Relaxed crystal structures

LaMgSnH (P4/nmm), relaxed in r2SCAN:
{"group": "P4/nmm", "origin": 2, "cell": {"a": 4.499, "c": 8.454}, "sites": [["La", "2c", 0.25, 0.25, 0.369], ["Mg", "2a", 0.75, 0.25, 0], ["Sn", "2c", 0.25, 0.25, 0.7815], ["H", "2b", 0.75, 0.25, 0.5]]}

Mg7Au2Sn (I4/mmm), relaxed in r2SCAN:
{"group": "I4/mmm", "cell": {"a": 4.562, "c": 20.881}, "sites": [["Mg", "2a", 0, 0, 0], ["Mg", "4d", 0, 0.5, 0.25], ["Mg", "8g", 0, 0.5, 0.1022], ["Au", "4e", 0, 0, 0.1709], ["Sn", "2b", 0, 0, 0.5]]}

Ca3Mg4Sn4 (Immm), relaxed in r2SCAN:
{"group": "Immm", "cell": {"a": 4.723, "b": 7.796, "c": 15.806}, "sites": [["Ca", "2a", 0, 0, 0], ["Ca", "4j", 0.5, 0, 0.3842], ["Mg", "8l", 0, 0.3016, 0.3277], ["Sn", "4h", 0, 0.1901, 0.5], ["Sn", "4i", 0, 0, 0.219]]}

Y2MgSn2 (P4/mbm), relaxed in r2SCAN:
{"group": "P4/mbm", "cell": {"a": 7.662, "c": 4.502}, "sites": [["Y", "4g", 0.1749, 0.6749, 0], ["Mg", "2b", 0, 0, 0.5], ["Sn", "4h", 0.3691, 0.8691, 0.5]]}

La2Mg6Sn3 (P-62m), relaxed in r2SCAN:
{"group": "P-62m", "cell": {"a": 8.585, "c": 4.563}, "sites": [["La", "2c", "1/3", "2/3", 0], ["Mg", "3f", 0.1982, 0, 0], ["Mg", "3g", 0.7191, 0, 0.5], ["Sn", "3g", 0.3924, 0, 0.5]]}

Mg7Au2Sn (R-3m), relaxed in r2SCAN:
{"group": "R-3m", "cell": {"a": 4.75, "c": 31.756}, "sites": [["Sn", "3a", 0, 0, 0], ["Mg", "3b", 0, 0, 0.5], ["Mg", "6c", 0, 0, 0.0946], ["Mg", "6c", 0, 0, 0.2008], ["Mg", "6c", 0, 0, 0.297], ["Au", "6c", 0, 0, 0.4165]]}
